Relaxed crystal structures

Hg2Nb3TeS6 (P-62m), relaxed in r2SCAN:
{"group": "P-62m", "cell": {"a": 5.826, "c": 8.473}, "sites": [["Hg", "2c", "1/3", "2/3", 0], ["Nb", "3g", 0.3357, 0, 0.5], ["Te", "1a", 0, 0, 0], ["S", "2e", 0, 0, 0.3196], ["S", "4h", "1/3", "2/3", 0.3192]]}

NbS2 (R3m), relaxed in r2SCAN:
{"group": "R3m", "cell": {"a": 3.357, "c": 19.07}, "sites": [["Nb", "3a", 0, 0, 0], ["S", "3a", 0, 0, 0.2518], ["S", "3a", 0, 0, 0.415]]}

NbTe4 (P4/mcc), relaxed in r2SCAN:
{"group": "P4/mcc", "cell": {"a": 6.594, "c": 6.947}, "sites": [["Nb", "2a", 0, 0, 0.25], ["Te", "8m", 0.1394, 0.3236, 0]]}

Hg9Te5 (P3m1), relaxed in r2SCAN:
{"group": "P3m1", "cell": {"a": 4.621, "c": 25.334}, "sites": [["Hg", "1a", 0, 0, 0], ["Te", "1b", "1/3", "2/3", 0.0461], ["Hg", "1b", "1/3", "2/3", 0.1585], ["Te", "1c", "2/3", "1/3", 0.1966], ["Hg", "1c", "2/3", "1/3", 0.3092], ["Te", "1a", 0, 0, 0.3471], ["Hg", "1a", 0, 0, 0.4597], ["Te", "1b", "1/3", "2/3", 0.4974], ["Hg", "1b", "1/3", "2/3", 0.6098], ["Te", "1c", "2/3", "1/3", 0.6481], ["Hg", "1c", "2/3", "1/3", 0.7648], ["Hg", "1a", 0, 0, 0.8107], ["Hg", "1b", "1/3", "2/3", 0.8756], ["Hg", "1c", "2/3", "1/3", 0.9322]]}

Hg9Te7 (P3m1), relaxed in r2SCAN:
{"group": "P3m1", "cell": {"a": 4.632, "c": 29.801}, "sites": [["Hg", "1a", 0, 0, 0], ["Te", "1b", "1/3", "2/3", 0.04], ["Hg", "1b", "1/3", "2/3", 0.1355], ["Te", "1c", "2/3", "1/3", 0.1677], ["Hg", "1c", "2/3", "1/3", 0.2634], ["Te", "1a", 0, 0, 0.2954], ["Hg", "1a", 0, 0, 0.3911], ["Te", "1b", "1/3", "2/3", 0.4231], ["Hg", "1b", "1/3", "2/3", 0.5187], ["Te", "1c", "2/3", "1/3", 0.5509], ["Hg", "1c", "2/3", "1/3", 0.6464], ["Te", "1a", 0, 0, 0.6784], ["Hg", "1a", 0, 0, 0.7739], ["Te", "1b", "1/3", "2/3", 0.8066], ["Hg", "1b", "1/3", "2/3", 0.9051], ["Hg", "1c", "2/3", "1/3", 0.9402]]}

Hg9Te8 (P3m1), relaxed in r2SCAN:
{"group": "P3m1", "cell": {"a": 4.615, "c": 32.681}, "sites": [["Hg", "1a", 0, 0, 0], ["Te", "1b", "1/3", "2/3", 0.0366], ["Hg", "1b", "1/3", "2/3", 0.1234], ["Te", "1c", "2/3", "1/3", 0.1534], ["Hg", "1c", "2/3", "1/3", 0.2404], ["Te", "1a", 0, 0, 0.2701], ["Hg", "1a", 0, 0, 0.3572], ["Te", "1b", "1/3", "2/3", 0.3869], ["Hg", "1b", "1/3", "2/3", 0.474], ["Te", "1c", "2/3", "1/3", 0.5036], ["Hg", "1c", "2/3", "1/3", 0.5908], ["Te", "1a", 0, 0, 0.6204], ["Hg", "1a", 0, 0, 0.7078], ["Te", "1b", "1/3", "2/3", 0.7371], ["Hg", "1b", "1/3", "2/3", 0.8246], ["Te", "1c", "2/3", "1/3", 0.8539], ["Hg", "1c", "2/3", "1/3", 0.9468]]}

Hg12Te7 (Amm2), relaxed in r2SCAN:
{"group": "Amm2", "cell": {"a": 4.619, "b": 4.609, "c": 59.969}, "sites": [["Hg", "2a", 0, 0, 0], ["Te", "2a", 0, 0, 0.5299], ["Hg", "2b", 0.5, 0, 0.5578], ["Te", "2b", 0.5, 0, 0.0856], ["Hg", "2a", 0, 0, 0.1131], ["Te", "2a", 0, 0, 0.6409], ["Hg", "2b", 0.5, 0, 0.6685], ["Te", "2b", 0.5, 0, 0.1963], ["Hg", "2a", 0, 0, 0.2239], ["Te", "2a", 0, 0, 0.7516], ["Hg", "2b", 0.5, 0, 0.7792], ["Te", "2b", 0.5, 0, 0.307], ["Hg", "2a", 0, 0, 0.3346], ["Te", "2a", 0, 0, 0.8627], ["Hg", "2b", 0.5, 0, 0.8924], ["Hg", "2a", 0, 0, 0.9273], ["Hg", "2b", 0.5, 0, 0.424], ["Hg", "2a", 0, 0, 0.464], ["Hg", "2b", 0.5, 0, 0.9695]]}

Hg3Te2 (P21), relaxed in r2SCAN:
{"group": "P2_1", "cell": {"a": 4.589, "b": 6.524, "c": 23.502, "beta": 95.52}, "sites": [["Hg", "2a", 0.0007, 0, 0.0014], ["Hg", "2a", 0.1214, 0.482, 0.2386], ["Hg", "2a", 0.2222, 0.4867, 0.4428], ["Hg", "2a", 0.3201, 0.4917, 0.6418], ["Hg", "2a", 0.4125, 0.5251, 0.8297], ["Hg", "2a", 0.4659, 0.2319, 0.931], ["Te", "2a", 0.0721, 0.2481, 0.1391], ["Te", "2a", 0.1733, 0.2403, 0.3447], ["Te", "2a", 0.2721, 0.2376, 0.5455], ["Te", "2a", 0.37, 0.2325, 0.7438]]}

Hg9Te (P21), relaxed in r2SCAN:
{"group": "P2_1", "cell": {"a": 4.341, "b": 6.967, "c": 19.872, "beta": 96.86}, "sites": [["Hg", "2a", 0.002, -0.0294, 0.0028], ["Hg", "2a", 0.5513, 0.2114, 0.0925], ["Hg", "2a", 0.5502, 0.7304, 0.0909], ["Hg", "2a", 0.1093, -0.0231, 0.1956], ["Hg", "2a", 0.0945, 0.4748, 0.1715], ["Hg", "2a", 0.652, 0.2368, 0.273], ["Hg", "2a", 0.6503, 0.7245, 0.2715], ["Hg", "2a", 0.197, 0.5, 0.3574], ["Hg", "2a", 0.2386, 0.2166, 0.4748], ["Te", "2a", 0.7118, 0.9954, 0.4265]]}

Hg9Te (P21), relaxed in PBEsol:
{"group": "P2_1", "cell": {"a": 4.475, "b": 7.436, "c": 17.398, "beta": 116.8}, "sites": [["Hg", "2a", -0.0104, -0.0477, 0.0485], ["Hg", "2a", 0.5435, 0.2066, 0.0884], ["Hg", "2a", 0.5546, 0.703, 0.0972], ["Hg", "2a", 0.0892, -0.0292, 0.2371], ["Hg", "2a", 0.1171, 0.454, 0.1422], ["Hg", "2a", 0.6688, 0.2246, 0.279], ["Hg", "2a", 0.6578, 0.725, 0.2813], ["Hg", "2a", 0.2266, 0.4706, 0.3363], ["Hg", "2a", 0.2649, 0.2139, 0.5424], ["Te", "2a", 0.602, 1.0936, 0.4431]]}
